Relaxed structures: Immm CsS(011) on Pnnm RuP2(010)

2 cells of CsS(011) on 4 of RuP2(010), with [100] along [100]; the film is strained by +0.3% and −0.5% in the plane and +0.3% along its normal. The learned potential PET-MAD placed the film on the substrate, for up to three pairs of terminations. DFT then relaxed up to 6 Å on each side of the interface, with the rest of the substrate held and the rest of the film rigid, and the same atoms of each slab alone.

The interface (16 Cs, 64 P, 32 Ru and 16 S atoms), relaxed in r2SCAN+rVV10:
128
Lattice="0 5.1046 0 -11.5557 0 0 0 0 60.48" pbc="T T F"
P -8.667 4.296 7.878
P -5.778 4.296 7.878
P -2.889 4.296 7.878
P 0 4.296 7.878
Ru -10.113 2.588 8.676
Ru -7.224 2.588 8.676
Ru -4.336 2.588 8.676
Ru -1.447 2.588 8.676
P -8.667 0.857 9.329
P -5.778 0.857 9.329
P -2.889 0.857 9.329
P 0 0.857 9.329
P -10.11 3.389 10.768
P -7.221 3.389 10.768
P -4.332 3.389 10.768
P -1.443 3.389 10.768
Ru -11.554 0.003 11.54
Ru -8.665 0.003 11.54
Ru -5.776 0.003 11.54
Ru -2.888 0.003 11.54
P -10.109 1.716 12.256
P -7.22 1.716 12.256
P -4.331 1.716 12.256
P -1.442 1.716 12.256
P -8.667 4.277 13.723
P -5.778 4.277 13.723
P -2.889 4.277 13.723
P 0 4.277 13.723
Ru -10.111 2.552 14.467
Ru -7.222 2.552 14.467
Ru -4.333 2.552 14.467
Ru -1.445 2.552 14.467
P -8.667 0.828 15.211
P -5.778 0.828 15.211
P -2.889 0.828 15.211
P 0 0.828 15.211
P -10.111 3.38 16.668
P -7.222 3.38 16.668
P -4.333 3.38 16.668
P -1.445 3.38 16.668
Ru -8.667 0 17.413
Ru -5.778 0 17.413
Ru -2.889 0 17.413
Ru 0 0 17.413
P -10.111 1.724 18.157
P -7.222 1.724 18.157
P -4.333 1.724 18.157
P -1.445 1.724 18.157
P -8.667 4.277 19.614
P -5.778 4.277 19.614
P -2.889 4.277 19.614
P 0 4.277 19.614
Ru -10.111 2.552 20.358
Ru -7.222 2.552 20.358
Ru -4.333 2.552 20.358
Ru -1.445 2.552 20.358
P -8.667 0.828 21.102
P -5.778 0.828 21.102
P -2.889 0.828 21.102
P 0 0.828 21.102
P -10.111 3.38 22.56
P -7.222 3.38 22.56
P -4.333 3.38 22.56
P -1.445 3.38 22.56
Ru -8.667 0 23.304
Ru -5.778 0 23.304
Ru -2.889 0 23.304
Ru 0 0 23.304
P -10.111 1.724 24.048
P -7.222 1.724 24.048
P -4.333 1.724 24.048
P -1.445 1.724 24.048
P -8.669 4.256 25.5
P -5.779 4.258 25.501
P -2.889 4.258 25.502
P -0.001 4.259 25.504
Ru -10.113 2.545 26.248
Ru -7.223 2.548 26.241
Ru -4.336 2.548 26.244
Ru -1.445 2.547 26.244
P -8.669 0.826 26.987
P -5.781 0.826 26.993
P -2.891 0.827 26.992
P -0.002 0.826 26.999
P -10.113 3.384 28.468
P -7.226 3.387 28.451
P -4.338 3.391 28.458
P -1.447 3.39 28.456
Ru -8.667 0.065 29.064
Ru -5.785 0.069 29.074
Ru -2.891 0.066 29.068
Ru -0.006 0.065 29.079
P -10.113 1.743 29.977
P -7.231 1.755 29.96
P -4.349 1.752 29.957
P -1.441 1.751 29.95
Cs -8.544 3.907 32.749
Cs -2.756 1.482 33.162
S -6.25 1.361 33.463
S -0.467 4.016 33.493
S -7.591 1.359 35.065
S -1.718 4.034 35.175
Cs -10.995 1.462 35.585
Cs -5.299 3.922 35.575
Cs -7.46 1.433 38.574
Cs -1.682 3.986 38.574
S -10.922 1.404 39.134
S -5.144 3.956 39.134
S -0.769 1.474 40.71
S -6.547 4.026 40.71
Cs -4.233 1.439 41.267
Cs -10.011 3.991 41.267
Cs -0.585 1.433 44.246
Cs -6.362 3.986 44.246
S -4.047 1.404 44.807
S -9.825 3.956 44.807
S -5.45 1.474 46.383
S -11.227 4.026 46.383
Cs -8.914 1.439 46.94
Cs -3.136 3.991 46.94
Cs -5.274 1.435 49.919
Cs -11.052 3.987 49.919
S -8.756 1.436 50.439
S -2.978 3.988 50.439
S -10.103 1.432 52.076
S -4.325 3.984 52.076
Cs -2.068 1.434 52.597
Cs -7.846 3.986 52.597

The strained slab of Immm CsS(011) alone (16 Cs and 16 S atoms), relaxed in r2SCAN+rVV10:
32
Lattice="0 5.1046 0 -11.5557 0 0 0 0 33.6" pbc="T T F"
Cs -2.764 1.437 6.962
Cs -8.542 3.99 6.962
S -6.291 1.443 7.479
S -0.513 3.995 7.479
S -7.633 1.434 9.119
S -1.855 3.987 9.119
Cs -11.111 1.438 9.64
Cs -5.334 3.991 9.64
Cs -7.459 1.43 12.615
Cs -1.681 3.982 12.615
S -10.921 1.401 13.176
S -5.143 3.953 13.176
S -0.768 1.471 14.751
S -6.546 4.023 14.751
Cs -4.232 1.435 15.309
Cs -10.01 3.988 15.309
Cs -0.583 1.43 18.288
Cs -6.361 3.982 18.288
S -4.045 1.401 18.849
S -9.823 3.953 18.849
S -5.448 1.471 20.424
S -11.226 4.023 20.424
Cs -8.912 1.435 20.982
Cs -3.134 3.988 20.982
Cs -5.273 1.432 23.96
Cs -11.051 3.984 23.96
S -8.755 1.433 24.481
S -2.977 3.985 24.481
S -10.102 1.429 26.118
S -4.324 3.981 26.118
Cs -2.066 1.431 26.638
Cs -7.844 3.983 26.638
